Relaxed structures from a DFT study of an adatom of Mo on free-standing monolayer 2H-WSe2

They can include metastable forms and reference structures, such as a clean host or a free molecule. Learned potentials proposed many of the starting structures, and made any amorphous part.

A slab (MoSe72W36, charge +1, net moment 5 μB), relaxed in HSE06:
109
Lattice="19.7233 0 0 -9.8616 17.0809 0 0 0 19" pbc="T T F"
Se 0.008 1.901 6.825
Se 3.29 1.902 6.81
Se 6.576 1.899 6.803
Se 9.862 1.899 6.803
Se 13.148 1.902 6.811
Se 16.431 1.902 6.825
Se -1.643 4.746 6.811
Se 1.648 4.745 6.81
Se 4.933 4.745 6.805
Se 8.219 4.745 6.802
Se 11.505 4.745 6.805
Se 14.788 4.745 6.81
Se -3.288 7.589 6.806
Se 0.001 7.589 6.806
Se 3.289 7.591 6.803
Se 6.575 7.591 6.802
Se 9.861 7.591 6.802
Se 13.147 7.591 6.803
Se -4.931 10.437 6.802
Se -1.643 10.437 6.802
Se 1.645 10.438 6.802
Se 4.932 10.437 6.803
Se 8.218 10.436 6.805
Se 11.505 10.436 6.803
Se -6.576 13.284 6.806
Se -3.287 13.286 6.802
Se 0.002 13.286 6.802
Se 3.29 13.286 6.806
Se 6.577 13.281 6.81
Se 9.861 13.28 6.81
Se -8.216 16.131 6.811
Se -4.931 16.134 6.806
Se -1.643 16.133 6.802
Se 1.646 16.134 6.806
Se 4.931 16.132 6.811
Se 8.22 16.124 6.825
W 3.289 0.001 8.473
W 6.576 0.001 8.466
W 9.861 0.001 8.466
W 13.149 0.002 8.473
W 4.937 2.849 8.469
W 8.219 2.848 8.465
W 11.501 2.848 8.47
W -1.642 2.856 8.476
W 1.661 2.856 8.48
W 14.777 2.857 8.48
W 0.002 5.694 8.473
W 3.292 5.697 8.469
W 6.576 5.694 8.466
W 9.861 5.694 8.466
W 13.145 5.697 8.47
W 16.434 5.694 8.473
W -4.932 8.541 8.466
W -1.643 8.54 8.466
W 1.645 8.541 8.466
W 4.932 8.54 8.465
W 8.218 8.538 8.466
W 11.504 8.539 8.465
W -6.575 11.385 8.466
W -3.287 11.387 8.463
W 0.001 11.387 8.464
W 3.288 11.386 8.466
W 6.574 11.382 8.47
W 9.863 11.381 8.469
W -8.218 14.231 8.472
W -4.93 14.234 8.466
W -1.643 14.234 8.464
W 1.644 14.234 8.466
W 4.933 14.233 8.473
W 8.22 14.214 8.479
W -9.852 17.075 8.476
W 6.568 17.076 8.477
Se 0.008 1.901 10.134
Se 3.305 1.899 10.136
Se 6.58 1.898 10.129
Se 9.857 1.898 10.13
Se 13.133 1.899 10.136
Se 16.431 1.902 10.135
Se 4.937 4.748 10.131
Se 8.218 4.745 10.128
Se 11.5 4.748 10.131
Se -1.643 4.757 10.136
Se 1.653 4.758 10.136
Se 14.784 4.759 10.137
Se -3.289 7.597 10.129
Se 0.002 7.597 10.129
Se 3.29 7.596 10.129
Se 6.575 7.591 10.128
Se 9.861 7.591 10.128
Se 13.146 7.596 10.129
Se -4.929 10.439 10.127
Se -1.643 10.44 10.126
Se 1.643 10.439 10.127
Se 4.928 10.434 10.129
Se 8.218 10.431 10.131
Se 11.508 10.433 10.129
Se -6.569 13.28 10.129
Se -3.285 13.284 10.126
Se 0 13.284 10.126
Se 3.284 13.281 10.13
Se 6.568 13.27 10.136
Se 9.87 13.269 10.136
Se -8.206 16.125 10.136
Se -4.924 16.13 10.129
Se -1.643 16.131 10.127
Se 1.639 16.13 10.129
Se 4.922 16.126 10.136
Se 8.219 16.123 10.135
Mo 18.089 0.947 12.198

A slab (MoSe72W36, net moment 6 μB), relaxed in HSE06:
109
Lattice="19.7233 0 0 -9.8616 17.0809 0 0 0 19" pbc="T T F"
Se 3.288 1.899 6.649
Se 6.576 1.897 6.648
Se 9.863 1.897 6.649
Se 4.931 4.745 6.647
Se 8.219 4.744 6.647
Se 11.506 4.744 6.649
Se 3.287 7.592 6.648
Se 6.574 7.591 6.646
Se 9.862 7.591 6.647
Se 13.15 7.591 6.649
Se -4.93 10.438 6.65
Se 1.644 10.438 6.65
Se 4.93 10.438 6.648
Se 8.218 10.438 6.648
Se 11.506 10.438 6.648
Se -3.287 13.285 6.65
Se 9.862 13.284 6.649
Se -1.643 16.132 6.649
Se -0.004 1.896 6.661
Se 13.15 1.898 6.652
Se 16.441 1.896 6.663
Se -1.644 4.739 6.66
Se 1.644 4.744 6.65
Se 14.792 4.744 6.652
Se -3.286 7.588 6.654
Se -0.001 7.588 6.653
Se -1.643 10.437 6.651
Se -6.576 13.287 6.651
Se 0.002 13.285 6.651
Se 3.29 13.288 6.653
Se 6.575 13.285 6.65
Se -8.223 16.135 6.658
Se -4.933 16.133 6.652
Se 1.648 16.133 6.653
Se 4.937 16.135 6.659
Se 8.219 16.137 6.661
W -0.001 0.001 8.327
W 3.287 0.003 8.315
W 6.575 0 8.31
W 9.862 0 8.312
W 13.151 0.003 8.317
W 16.439 0.001 8.328
W -1.642 2.845 8.329
W 1.649 2.849 8.309
W 4.934 2.847 8.309
W 8.219 2.847 8.309
W 11.504 2.847 8.312
W 14.789 2.849 8.312
W 0.002 5.691 8.317
W 3.289 5.695 8.31
W 6.576 5.694 8.308
W 9.861 5.694 8.309
W 13.148 5.695 8.312
W 16.434 5.691 8.318
W -4.931 8.54 8.312
W -1.643 8.54 8.314
W 1.644 8.54 8.311
W 4.931 8.54 8.309
W 8.218 8.539 8.308
W 11.505 8.54 8.309
W -6.575 11.386 8.311
W -3.287 11.387 8.311
W 0 11.387 8.311
W 3.288 11.387 8.311
W 6.574 11.385 8.31
W 9.862 11.384 8.309
W -4.931 14.234 8.312
W -1.643 14.234 8.311
W 1.645 14.234 8.313
W 4.935 14.233 8.316
W 8.219 14.229 8.309
W 11.503 14.233 8.315
Se 0 1.896 9.995
Se 3.292 1.902 9.975
Se 6.576 1.898 9.971
Se 9.86 1.898 9.973
Se 13.145 1.901 9.977
Se 16.439 1.896 9.996
Se -1.643 4.75 9.985
Se 1.65 4.746 9.975
Se 4.934 4.746 9.97
Se 8.218 4.745 9.97
Se 11.503 4.746 9.972
Se 14.787 4.747 9.978
Se -3.288 7.592 9.975
Se 0.002 7.592 9.975
Se 3.289 7.592 9.972
Se 6.575 7.591 9.97
Se 9.861 7.591 9.971
Se 13.147 7.593 9.973
Se -4.931 10.438 9.972
Se -1.643 10.439 9.973
Se 1.644 10.438 9.973
Se 4.931 10.437 9.972
Se 8.218 10.435 9.97
Se 11.505 10.437 9.972
Se -6.574 13.283 9.973
Se -3.286 13.285 9.973
Se 0 13.285 9.973
Se 3.288 13.284 9.974
Se 6.577 13.279 9.975
Se 9.861 13.279 9.974
Se -8.212 16.129 9.982
Se -4.929 16.132 9.973
Se -1.643 16.132 9.972
Se 1.643 16.132 9.975
Se 4.927 16.129 9.984
Se 8.219 16.133 9.994
Mo 18.086 0.947 12.354

A slab (MoSe72W36, charge +2, net moment 4 μB), relaxed in HSE06:
109
Lattice="19.7233 0 0 -9.8616 17.0809 0 0 0 19" pbc="T T F"
Se -0.001 1.894 6.913
Se 3.292 1.899 6.877
Se 6.574 1.897 6.865
Se 9.861 1.9 6.858
Se 13.153 1.899 6.865
Se 16.434 1.897 6.879
Se -1.643 4.738 6.877
Se 1.645 4.736 6.875
Se 4.932 4.744 6.866
Se 8.222 4.745 6.857
Se 11.505 4.743 6.857
Se 14.791 4.744 6.867
Se -3.288 7.587 6.86
Se -0.001 7.587 6.864
Se 3.291 7.589 6.86
Se 6.576 7.589 6.858
Se 9.861 7.593 6.857
Se 13.151 7.591 6.858
Se -4.933 10.44 6.86
Se -1.642 10.437 6.858
Se 1.644 10.435 6.858
Se 4.932 10.44 6.86
Se 8.223 10.439 6.866
Se 11.503 10.437 6.867
Se -6.578 13.287 6.877
Se -3.292 13.285 6.864
Se -0.001 13.287 6.857
Se 3.295 13.287 6.863
Se 6.58 13.284 6.876
Se 9.861 13.285 6.88
Se -8.223 16.132 6.912
Se -4.936 16.138 6.875
Se -1.642 16.133 6.86
Se 1.645 16.131 6.86
Se 4.934 16.137 6.875
Se 8.226 16.134 6.911
W 6.581 -0.001 8.53
W 9.864 0.003 8.522
W 13.142 0.002 8.53
W 8.219 2.849 8.523
W 11.505 2.846 8.523
W 4.938 2.851 8.536
W 14.79 2.85 8.537
W -3.289 5.695 8.531
W 0.003 5.694 8.537
W 3.289 5.697 8.53
W 6.58 5.693 8.523
W 9.865 5.696 8.521
W 13.143 5.695 8.524
W -4.929 8.542 8.523
W -1.648 8.54 8.524
W 1.647 8.537 8.523
W 4.934 8.542 8.522
W 8.217 8.537 8.524
W 11.506 8.534 8.524
W -3.287 11.383 8.523
W 0.003 11.389 8.521
W 3.286 11.386 8.523
W 6.575 11.378 8.53
W 9.864 11.384 8.538
W 13.149 11.381 8.531
W -4.929 14.237 8.536
W -1.645 14.235 8.523
W 1.645 14.231 8.523
W 4.933 14.236 8.535
W 0.003 0.002 8.575
W 3.3 0.013 8.552
W 16.423 0.009 8.552
W 1.666 2.85 8.553
W 18.058 2.852 8.554
W 8.219 14.216 8.553
W 11.503 14.212 8.555
Se 3.311 1.909 10.214
Se 6.587 1.899 10.193
Se 9.861 1.9 10.187
Se 13.139 1.9 10.193
Se 16.414 1.906 10.215
Se 0 1.951 10.221
Se 8.224 4.746 10.187
Se 11.502 4.744 10.187
Se -1.65 4.765 10.203
Se 1.654 4.762 10.203
Se 4.94 4.755 10.192
Se 14.783 4.754 10.193
Se -3.29 7.596 10.19
Se 0 7.6 10.19
Se 3.293 7.598 10.189
Se 6.575 7.589 10.187
Se 9.861 7.589 10.187
Se 13.151 7.591 10.187
Se -4.927 10.434 10.19
Se -1.639 10.439 10.185
Se 1.642 10.437 10.185
Se 4.925 10.434 10.189
Se 8.217 10.427 10.194
Se 11.509 10.424 10.194
Se -6.558 13.267 10.203
Se -3.281 13.279 10.19
Se 0 13.285 10.185
Se 3.283 13.281 10.19
Se 6.56 13.265 10.202
Se 9.86 13.263 10.215
Se -8.174 16.105 10.22
Se -4.909 16.132 10.202
Se -1.634 16.131 10.188
Se 1.637 16.128 10.188
Se 4.908 16.131 10.202
Se 8.179 16.108 10.22
Mo 0.018 0.019 12.143

A slab (MoSe72W36, charge -1, net moment 5 μB), relaxed in r2SCAN+rVV10:
109
Lattice="19.7951 0 0 -9.8975 17.143 0 0 0 19" pbc="T T F"
Se 0.002 1.897 6.81
Se 3.301 1.905 6.788
Se 6.6 1.905 6.783
Se 9.9 1.905 6.78
Se 13.199 1.905 6.784
Se 16.497 1.904 6.789
Se -1.649 4.757 6.79
Se 1.652 4.757 6.789
Se 4.951 4.762 6.783
Se 8.249 4.762 6.78
Se 11.549 4.761 6.78
Se 14.848 4.761 6.784
Se -3.298 7.618 6.783
Se 0.002 7.615 6.784
Se 3.3 7.619 6.782
Se 6.6 7.619 6.78
Se 9.9 7.619 6.78
Se 13.198 7.619 6.78
Se -4.947 10.477 6.782
Se -1.649 10.476 6.782
Se 1.652 10.475 6.782
Se 4.952 10.477 6.783
Se 8.25 10.477 6.784
Se 11.548 10.476 6.783
Se -6.602 13.335 6.789
Se -3.301 13.335 6.784
Se 0.002 13.334 6.782
Se 3.304 13.335 6.784
Se 6.605 13.335 6.79
Se 9.899 13.333 6.789
Se -8.253 16.194 6.809
Se -4.95 16.194 6.789
Se -1.649 16.191 6.782
Se 1.652 16.19 6.782
Se 4.955 16.194 6.789
Se 8.256 16.195 6.81
W 6.603 0.001 8.447
W 9.9 0.002 8.443
W 13.196 0.001 8.447
W 4.953 2.859 8.448
W 8.252 2.858 8.443
W 11.547 2.857 8.443
W 14.845 2.858 8.448
W -3.3 5.716 8.447
W 0.002 5.713 8.45
W 3.303 5.716 8.447
W 6.601 5.716 8.443
W 9.899 5.714 8.442
W 13.197 5.716 8.443
W -4.949 8.571 8.444
W -1.647 8.571 8.444
W 1.651 8.571 8.444
W 4.952 8.57 8.444
W 8.249 8.569 8.443
W 11.55 8.57 8.443
W -6.597 11.426 8.447
W -3.298 11.429 8.444
W 0.002 11.429 8.443
W 3.301 11.429 8.445
W 6.6 11.426 8.447
W 9.9 11.426 8.448
W -4.948 14.286 8.45
W -1.649 14.285 8.444
W 1.652 14.286 8.445
W 0.002 0 8.48
W 3.307 0.008 8.456
W 16.491 0.008 8.457
W 1.662 2.859 8.456
W 18.137 2.858 8.457
W 4.951 14.287 8.45
W 8.254 14.277 8.457
W 11.545 14.276 8.456
Se 0.003 1.933 10.138
Se 3.311 1.911 10.122
Se 6.604 1.906 10.108
Se 9.899 1.905 10.107
Se 13.193 1.907 10.109
Se 16.487 1.91 10.123
Se -1.652 4.77 10.114
Se 1.656 4.769 10.114
Se 4.955 4.765 10.108
Se 8.251 4.763 10.105
Se 11.547 4.762 10.105
Se 14.844 4.765 10.109
Se -3.299 7.621 10.107
Se 0.002 7.621 10.108
Se 3.301 7.622 10.107
Se 6.6 7.618 10.107
Se 9.9 7.618 10.105
Se 13.198 7.619 10.107
Se -4.945 10.474 10.107
Se -1.648 10.477 10.106
Se 1.651 10.476 10.106
Se 4.949 10.474 10.107
Se 8.249 10.471 10.109
Se 11.549 10.471 10.109
Se -6.592 13.326 10.114
Se -3.296 13.332 10.108
Se 0.002 13.333 10.106
Se 3.299 13.333 10.109
Se 6.595 13.325 10.114
Se 9.9 13.321 10.123
Se -8.222 16.176 10.138
Se -4.938 16.191 10.114
Se -1.645 16.191 10.107
Se 1.649 16.19 10.107
Se 4.942 16.191 10.114
Se 8.225 16.177 10.138
Mo 0.003 -0.001 12.22

A slab (MoSe72W36, charge -1, net moment 3 μB), relaxed in r2SCAN+rVV10:
109
Lattice="19.7951 0 0 -9.8975 17.143 0 0 0 19" pbc="T T F"
Se 3.302 1.905 7.195
Se 6.596 1.903 7.183
Se 9.907 1.903 7.177
Se 13.219 1.904 7.204
Se 16.517 1.893 7.25
Se -1.646 4.734 7.22
Se 14.859 4.744 7.203
Se 1.645 4.755 7.188
Se 4.952 4.753 7.169
Se 8.257 4.757 7.165
Se 11.56 4.755 7.178
Se -3.298 7.614 7.179
Se -0.005 7.612 7.173
Se 3.297 7.621 7.153
Se 6.604 7.616 7.154
Se 9.907 7.615 7.164
Se 13.204 7.613 7.176
Se -4.951 10.481 7.175
Se -1.656 10.479 7.169
Se 1.644 10.481 7.159
Se 4.947 10.479 7.153
Se 8.257 10.478 7.168
Se 11.548 10.48 7.181
Se -3.313 13.343 7.183
Se -0.005 13.339 7.17
Se 3.303 13.343 7.174
Se 6.603 13.343 7.187
Se 9.899 13.33 7.191
Se -6.618 13.353 7.207
Se -4.975 16.2 7.208
Se -1.655 16.192 7.177
Se 1.655 16.194 7.18
Se 4.976 16.203 7.221
Se 0.003 1.859 7.325
Se -8.305 16.225 7.317
Se 8.29 16.212 7.323
W 6.604 0 8.849
W 8.255 2.858 8.837
W 11.55 2.856 8.849
W 3.309 5.73 8.828
W 6.606 5.716 8.824
W 9.903 5.712 8.832
W 13.2 5.713 8.849
W -4.947 8.575 8.84
W -1.649 8.578 8.837
W 1.65 8.577 8.824
W 4.95 8.572 8.815
W 8.251 8.565 8.824
W 11.55 8.565 8.836
W -6.595 11.425 8.847
W -3.3 11.431 8.84
W -0.002 11.431 8.83
W 3.296 11.427 8.824
W 6.591 11.414 8.828
W -1.651 14.286 8.841
W 1.645 14.283 8.838
W -0.001 17.141 8.841
W 16.48 0.011 8.929
W 3.313 0.051 8.889
W 1.71 2.882 8.88
W 4.953 2.861 8.855
W 14.855 2.853 8.889
W 18.129 2.868 8.929
W -3.298 5.726 8.86
W 0.005 5.725 8.861
W 9.897 11.425 8.853
W 8.262 14.221 8.876
W 11.508 14.248 8.885
W -4.952 14.289 8.865
W 4.944 14.278 8.86
W 3.29 17.138 8.861
W 19.777 0.011 9.051
Se 6.612 1.91 10.509
Se 9.896 1.904 10.507
Se 13.184 1.901 10.529
Se -1.656 4.814 10.544
Se 1.683 4.812 10.519
Se 4.961 4.78 10.498
Se 8.251 4.766 10.495
Se 11.544 4.764 10.508
Se 14.843 4.777 10.529
Se -3.298 7.638 10.511
Se 0.007 7.641 10.505
Se 3.307 7.634 10.487
Se 6.598 7.62 10.484
Se 9.896 7.616 10.495
Se 13.198 7.622 10.505
Se -4.944 10.475 10.508
Se -1.646 10.482 10.5
Se 1.649 10.478 10.49
Se 4.941 10.465 10.487
Se 8.24 10.458 10.497
Se 11.55 10.463 10.507
Se -6.596 13.314 10.525
Se -3.294 13.331 10.512
Se -0.002 13.329 10.501
Se 3.286 13.318 10.505
Se 6.575 13.282 10.517
Se -4.929 16.198 10.528
Se -1.645 16.188 10.509
Se 1.634 16.181 10.512
Se 4.903 16.172 10.544
Se 3.329 1.931 10.565
Se 16.485 1.912 10.596
Se 9.891 13.295 10.565
Se 0.052 2.164 10.723
Se 8.058 16.02 10.722
Se -8.144 16.13 10.691
Mo 19.711 0.054 11.847

A slab (MoSe72W36, charge -1, net moment 5 μB), relaxed in r2SCAN+rVV10:
109
Lattice="19.7951 0 0 -9.8975 17.143 0 0 0 19" pbc="T T F"
Se -0.001 1.904 6.716
Se 3.3 1.905 6.704
Se 6.599 1.903 6.703
Se 9.897 1.904 6.703
Se 13.195 1.905 6.704
Se 16.498 1.903 6.715
Se -1.65 4.757 6.712
Se 1.651 4.763 6.704
Se 4.949 4.762 6.703
Se 8.248 4.761 6.701
Se 11.548 4.761 6.703
Se 14.846 4.763 6.704
Se -3.298 7.616 6.708
Se 0 7.617 6.708
Se 3.298 7.62 6.703
Se 6.598 7.619 6.701
Se 9.898 7.619 6.701
Se 13.197 7.62 6.703
Se -4.948 10.477 6.705
Se -1.65 10.475 6.706
Se 1.65 10.476 6.705
Se 4.948 10.476 6.703
Se 8.247 10.476 6.703
Se 11.549 10.476 6.703
Se -6.6 13.335 6.708
Se -3.299 13.333 6.706
Se 0.001 13.334 6.706
Se 3.301 13.335 6.708
Se 6.598 13.331 6.704
Se 9.899 13.332 6.703
Se -8.251 16.192 6.712
Se -4.951 16.192 6.708
Se -1.65 16.19 6.705
Se 1.653 16.191 6.708
Se 4.953 16.193 6.712
Se 8.247 16.192 6.716
W 0.001 -0.001 8.38
W 3.298 0.003 8.371
W 6.599 0.001 8.367
W 9.898 0.001 8.367
W 13.199 0.003 8.371
W 16.495 0 8.379
W -1.65 2.857 8.38
W 1.659 2.862 8.364
W 4.951 2.857 8.365
W 8.248 2.857 8.365
W 11.545 2.857 8.366
W 14.839 2.861 8.364
W 0.002 5.711 8.371
W 3.301 5.717 8.366
W 6.6 5.715 8.363
W 9.897 5.715 8.363
W 13.196 5.716 8.366
W 16.494 5.711 8.371
W -4.949 8.571 8.367
W -1.649 8.571 8.369
W 1.65 8.571 8.367
W 4.949 8.571 8.365
W 8.248 8.57 8.363
W 11.547 8.571 8.365
W -6.599 11.428 8.367
W -3.299 11.428 8.368
W 0 11.429 8.368
W 3.3 11.428 8.367
W 6.597 11.426 8.365
W 9.899 11.427 8.365
W -4.949 14.286 8.369
W -1.649 14.285 8.368
W 1.65 14.286 8.369
W 4.952 14.285 8.371
W 8.249 14.276 8.364
W 11.544 14.285 8.371
Se 0.003 1.906 10.046
Se 3.304 1.908 10.032
Se 6.6 1.905 10.028
Se 9.896 1.906 10.029
Se 13.192 1.908 10.032
Se 16.494 1.905 10.047
Se -1.65 4.766 10.04
Se 1.656 4.764 10.032
Se 4.951 4.764 10.026
Se 8.248 4.763 10.026
Se 11.545 4.763 10.026
Se 14.841 4.764 10.032
Se -3.3 7.619 10.031
Se 0.002 7.619 10.031
Se 3.301 7.62 10.029
Se 6.6 7.618 10.026
Se 9.897 7.619 10.026
Se 13.195 7.62 10.029
Se -4.949 10.476 10.029
Se -1.65 10.476 10.031
Se 1.651 10.475 10.029
Se 4.949 10.474 10.029
Se 8.248 10.473 10.026
Se 11.547 10.474 10.028
Se -6.599 13.332 10.03
Se -3.298 13.333 10.03
Se 0 13.334 10.031
Se 3.3 13.332 10.031
Se 6.6 13.327 10.031
Se 9.897 13.327 10.032
Se -8.244 16.188 10.039
Se -4.948 16.192 10.03
Se -1.65 16.191 10.029
Se 1.649 16.191 10.03
Se 4.946 16.189 10.039
Se 8.248 16.187 10.046
Mo 18.141 0.955 12.299

A slab (MoSe72W36, charge -1, net moment 1 μB), relaxed in r2SCAN+rVV10:
109
Lattice="19.7951 0 0 -9.8975 17.143 0 0 0 19" pbc="T T F"
Se 3.3 1.905 7.223
Se 6.592 1.905 7.206
Se 9.904 1.903 7.196
Se 13.217 1.904 7.216
Se -1.644 4.74 7.231
Se 14.857 4.746 7.214
Se 1.646 4.752 7.215
Se 4.95 4.754 7.198
Se 8.252 4.758 7.189
Se 11.556 4.756 7.196
Se -3.297 7.616 7.194
Se -0.002 7.613 7.196
Se 3.297 7.62 7.183
Se 6.601 7.616 7.184
Se 9.903 7.615 7.188
Se 13.201 7.613 7.194
Se -4.951 10.481 7.193
Se -1.654 10.48 7.19
Se 1.646 10.48 7.185
Se 4.947 10.478 7.182
Se 8.255 10.477 7.196
Se 11.545 10.479 7.203
Se -3.315 13.343 7.205
Se -0.004 13.338 7.191
Se 3.306 13.341 7.198
Se 6.607 13.342 7.214
Se 9.898 13.327 7.217
Se -6.618 13.351 7.225
Se -4.977 16.2 7.228
Se -1.655 16.192 7.196
Se 1.655 16.191 7.196
Se 4.975 16.199 7.234
Se 0.008 1.862 7.332
Se 16.515 1.895 7.25
Se 8.296 16.207 7.338
Se -8.311 16.224 7.352
W 4.948 8.572 8.845
W 6.604 -0.001 8.869
W 16.487 0.019 8.93
W 3.315 0.053 8.912
W 1.703 2.874 8.906
W 4.95 2.861 8.883
W 8.254 2.858 8.859
W 11.551 2.856 8.865
W 14.857 2.853 8.898
W 18.125 2.863 8.929
W -3.3 5.726 8.872
W 0.004 5.723 8.88
W 3.308 5.729 8.858
W 6.604 5.715 8.853
W 9.901 5.711 8.854
W 13.2 5.712 8.864
W -4.946 8.574 8.857
W -1.65 8.577 8.857
W 1.65 8.577 8.851
W 8.25 8.564 8.851
W 11.549 8.564 8.857
W -6.594 11.422 8.866
W -3.3 11.43 8.859
W -0.002 11.431 8.853
W 3.296 11.427 8.851
W 6.591 11.414 8.856
W 9.896 11.422 8.879
W 8.269 14.225 8.902
W 11.508 14.237 8.907
W -4.956 14.289 8.885
W -1.651 14.287 8.86
W 1.646 14.284 8.859
W 4.947 14.28 8.881
W 0 17.14 8.859
W 3.291 17.138 8.873
W 19.767 0.027 9.068
Se 6.613 1.908 10.532
Se 9.899 1.903 10.524
Se 13.187 1.902 10.541
Se 1.677 4.807 10.543
Se 4.959 4.779 10.527
Se 8.252 4.764 10.52
Se 11.547 4.762 10.525
Se 14.845 4.773 10.54
Se -3.299 7.635 10.528
Se 0.003 7.638 10.527
Se 3.304 7.633 10.517
Se 6.598 7.619 10.513
Se 9.898 7.614 10.518
Se 13.199 7.619 10.522
Se -4.944 10.472 10.526
Se -1.648 10.481 10.521
Se 1.648 10.479 10.516
Se 4.941 10.467 10.517
Se 8.239 10.457 10.525
Se 11.552 10.46 10.529
Se -6.594 13.305 10.547
Se -3.295 13.331 10.531
Se -0.002 13.331 10.522
Se 3.288 13.323 10.527
Se 6.579 13.288 10.541
Se -4.924 16.198 10.548
Se -1.643 16.188 10.529
Se 1.638 16.184 10.53
Se 3.324 1.928 10.593
Se 16.489 1.911 10.605
Se -1.661 4.804 10.552
Se 9.892 13.295 10.591
Se 4.913 16.182 10.553
Se 0.033 2.151 10.752
Se 8.062 16.035 10.761
Se -8.096 16.094 10.763
Mo 19.753 0.028 11.818

A slab (MoSe72W36, charge -1, net moment 5 μB), relaxed in r2SCAN+rVV10:
109
Lattice="19.7951 0 0 -9.8975 17.143 0 0 0 19" pbc="T T F"
Se 0 1.897 6.814
Se 3.299 1.904 6.791
Se 6.598 1.906 6.786
Se 9.898 1.906 6.782
Se 13.198 1.905 6.786
Se 16.497 1.905 6.791
Se -1.65 4.757 6.791
Se 1.652 4.757 6.791
Se 4.949 4.762 6.786
Se 8.248 4.761 6.782
Se 11.548 4.762 6.782
Se 14.847 4.762 6.786
Se -3.298 7.618 6.784
Se 0 7.616 6.786
Se 3.3 7.618 6.784
Se 6.6 7.619 6.782
Se 9.898 7.62 6.782
Se 13.197 7.619 6.782
Se -4.949 10.477 6.784
Se -1.65 10.476 6.784
Se 1.651 10.476 6.784
Se 4.95 10.477 6.785
Se 8.249 10.476 6.786
Se 11.547 10.477 6.785
Se -6.603 13.335 6.791
Se -3.302 13.336 6.786
Se 0 13.335 6.784
Se 3.303 13.335 6.786
Se 6.604 13.335 6.792
Se 9.898 13.334 6.792
Se -8.254 16.195 6.814
Se -4.952 16.195 6.792
Se -1.65 16.191 6.784
Se 1.651 16.192 6.784
Se 4.953 16.195 6.792
Se 8.256 16.194 6.814
W 6.602 0.002 8.449
W 9.898 0.002 8.445
W 13.194 0.002 8.449
W 8.25 2.858 8.445
W 11.545 2.858 8.445
W -3.3 5.717 8.449
W 3.302 5.716 8.449
W 6.6 5.716 8.445
W 9.898 5.715 8.444
W 13.196 5.716 8.445
W -4.95 8.571 8.445
W -1.649 8.571 8.446
W 1.65 8.57 8.447
W 4.951 8.571 8.446
W 8.248 8.57 8.445
W 11.548 8.57 8.445
W -6.598 11.426 8.449
W -3.299 11.43 8.446
W 0 11.429 8.445
W 3.3 11.429 8.446
W 6.599 11.426 8.449
W -1.65 14.286 8.446
W 1.651 14.286 8.446
W 0 0 8.484
W 3.306 0.009 8.46
W 16.49 0.009 8.46
W 1.661 2.859 8.46
W 4.951 2.859 8.45
W 14.845 2.858 8.45
W 18.135 2.859 8.459
W 0.001 5.713 8.452
W 9.898 11.426 8.45
W -4.95 14.286 8.453
W 4.951 14.287 8.452
W 8.252 14.276 8.46
W 11.545 14.276 8.46
Se 0.001 1.935 10.14
Se 3.31 1.911 10.126
Se 6.604 1.907 10.111
Se 9.898 1.906 10.108
Se 13.192 1.907 10.111
Se 16.487 1.911 10.126
Se -1.654 4.77 10.117
Se 1.655 4.77 10.117
Se 4.953 4.766 10.111
Se 8.249 4.762 10.107
Se 11.547 4.763 10.107
Se 14.843 4.766 10.11
Se -3.3 7.622 10.109
Se 0 7.622 10.11
Se 3.301 7.621 10.109
Se 6.6 7.619 10.108
Se 9.898 7.618 10.107
Se 13.196 7.618 10.108
Se -4.947 10.475 10.109
Se -1.649 10.476 10.108
Se 1.65 10.476 10.108
Se 4.948 10.475 10.109
Se 8.248 10.471 10.111
Se 11.549 10.471 10.111
Se -6.593 13.325 10.117
Se -3.296 13.333 10.11
Se 0 13.334 10.108
Se 3.298 13.333 10.11
Se 6.594 13.325 10.117
Se 9.898 13.321 10.125
Se -8.222 16.176 10.141
Se -4.939 16.191 10.116
Se -1.647 16.191 10.109
Se 1.648 16.191 10.109
Se 4.939 16.191 10.116
Se 8.223 16.175 10.141
Mo 0 0.003 12.218
